Relaxed structures from a DFT study of Hf(CH2)(CH3) adsorbed on Hf/N-terminated HfN(100)

They can include metastable forms and reference structures, such as a clean host or a free molecule. Learned potentials proposed many of the starting structures, and made any amorphous part.

A slab (C2H5Hf41N40), relaxed in rev-vdW-DF2 with the first 40 atoms held:
88
Lattice="10.1277 0 0 0 10.1277 0 0 0 25" pbc="T T F"
N 0.01 0 6
Hf 5.074 0 6
N 3.048 1.013 6
Hf 8.112 1.013 6
Hf 1.023 2.026 6
N 6.087 2.026 6
Hf 4.061 3.038 6
N 9.125 3.038 6
N 2.035 4.051 6
Hf 7.099 4.051 6
Hf 0.01 5.064 6
N 5.074 5.064 6
Hf 3.048 6.077 6
N 8.112 6.077 6
N 1.023 7.089 6
Hf 6.087 7.089 6
N 4.061 8.102 6
Hf 9.125 8.102 6
Hf 2.035 9.115 6
N 7.099 9.115 6
Hf 0.01 0 8.265
N 5.074 0 8.265
Hf 3.048 1.013 8.265
N 8.112 1.013 8.265
N 1.023 2.026 8.265
Hf 6.087 2.026 8.265
N 4.061 3.038 8.265
Hf 9.125 3.038 8.265
Hf 2.035 4.051 8.265
N 7.099 4.051 8.265
N 0.01 5.064 8.265
Hf 5.074 5.064 8.265
N 3.048 6.077 8.265
Hf 8.112 6.077 8.265
Hf 1.023 7.089 8.265
N 6.087 7.089 8.265
Hf 4.061 8.102 8.265
N 9.125 8.102 8.265
N 2.035 9.115 8.265
Hf 7.099 9.115 8.265
Hf 8.083 0.998 10.528
Hf 1.041 2.016 10.515
Hf 4.062 3.004 10.527
Hf 7.089 4.039 10.522
Hf 0.011 5.064 10.512
Hf 3.059 6.088 10.522
Hf 6.082 7.122 10.53
Hf 9.104 8.114 10.531
Hf 2.067 9.132 10.524
N 0.011 0.001 10.556
Hf 5.073 0.001 10.624
N 3.051 1.01 10.573
N 6.082 2.022 10.564
N 9.126 3.031 10.555
N 2.04 4.053 10.559
N 5.074 5.062 10.562
N 8.108 6.073 10.554
N 1.022 7.099 10.557
N 4.064 8.106 10.563
N 7.094 9.119 10.55
Hf 0.007 -0.001 12.699
Hf 9.139 3.045 12.697
Hf 2.032 4.067 12.704
Hf 5.074 5.064 12.704
Hf 8.114 6.064 12.7
Hf 1.006 7.085 12.7
N 5.068 0.002 12.829
N 8.137 1.03 12.802
N 0.995 2.042 12.817
Hf 6.121 2.087 12.803
N 4.052 3.063 12.797
N 0.009 5.063 12.841
N 6.095 7.062 12.806
Hf 4.03 8.038 12.803
N 9.155 8.088 12.844
N 2.012 9.102 12.791
Hf 7.165 9.08 12.842
Hf 2.969 1.055 12.921
N 7.105 4.064 12.859
N 3.042 6.063 12.858
Hf 5.112 10.101 14.905
C 3.216 0.925 15.217
C 7.161 9.091 15.306
H 8.119 8.624 15.58
H 2.412 0.3 15.655
H 3.188 1.938 15.663
H 6.387 8.458 15.834
H 7.189 10.093 15.831

A slab (C2H5Hf41N40), relaxed in rev-vdW-DF2 with the first 40 atoms held:
88
Lattice="10.1277 0 0 0 10.1277 0 0 0 25" pbc="T T F"
N 0.01 0 6
Hf 5.074 0 6
N 3.048 1.013 6
Hf 8.112 1.013 6
Hf 1.023 2.026 6
N 6.087 2.026 6
Hf 4.061 3.038 6
N 9.125 3.038 6
N 2.035 4.051 6
Hf 7.099 4.051 6
Hf 0.01 5.064 6
N 5.074 5.064 6
Hf 3.048 6.077 6
N 8.112 6.077 6
N 1.023 7.089 6
Hf 6.087 7.089 6
N 4.061 8.102 6
Hf 9.125 8.102 6
Hf 2.035 9.115 6
N 7.099 9.115 6
Hf 0.01 0 8.265
N 5.074 0 8.265
Hf 3.048 1.013 8.265
N 8.112 1.013 8.265
N 1.023 2.026 8.265
Hf 6.087 2.026 8.265
N 4.061 3.038 8.265
Hf 9.125 3.038 8.265
Hf 2.035 4.051 8.265
N 7.099 4.051 8.265
N 0.01 5.064 8.265
Hf 5.074 5.064 8.265
N 3.048 6.077 8.265
Hf 8.112 6.077 8.265
Hf 1.023 7.089 8.265
N 6.087 7.089 8.265
Hf 4.061 8.102 8.265
N 9.125 8.102 8.265
N 2.035 9.115 8.265
Hf 7.099 9.115 8.265
Hf 8.128 1.006 10.522
Hf 1.023 2.006 10.519
Hf 4.06 3.037 10.524
Hf 7.097 4.053 10.519
Hf 0.021 5.09 10.516
Hf 3.034 6.109 10.526
Hf 6.076 7.099 10.527
Hf 9.161 8.109 10.529
Hf 5.06 10.118 10.523
N 3.042 1.003 10.569
N 6.091 2.021 10.551
N 9.13 3.048 10.553
N 2.035 4.056 10.557
N 5.066 5.07 10.559
N 8.113 6.084 10.562
N 1.022 7.086 10.56
N 4.057 8.105 10.57
Hf 2.029 9.1 10.622
N 7.108 9.115 10.562
N 0.014 10.123 10.567
Hf 3.075 1.065 12.748
Hf 6.098 2.032 12.702
Hf 9.119 3.056 12.698
Hf 2.035 4.05 12.7
Hf 5.08 5.053 12.707
Hf 8.102 6.077 12.709
Hf 7.105 9.121 12.709
N 5.103 0.018 12.807
Hf 10.098 0.053 12.81
N 1.012 2.065 12.801
N 7.103 4.056 12.847
N 10.124 5.038 12.803
N 3.064 6.056 12.792
Hf 4.123 8.092 12.807
N 9.106 8.101 12.798
N 2.036 9.11 12.829
N 8.103 1.025 12.857
N 4.067 3.053 12.858
Hf 0.998 7.034 12.931
N 6.102 7.091 12.86
Hf 2.063 9.151 14.992
C 1.126 7.229 15.187
H 0.165 7.429 15.713
H 1.709 6.478 15.754
H 3.843 0.792 16.491
C 2.966 0.157 16.709
H 2.187 0.834 17.121
H 3.264 9.612 17.536
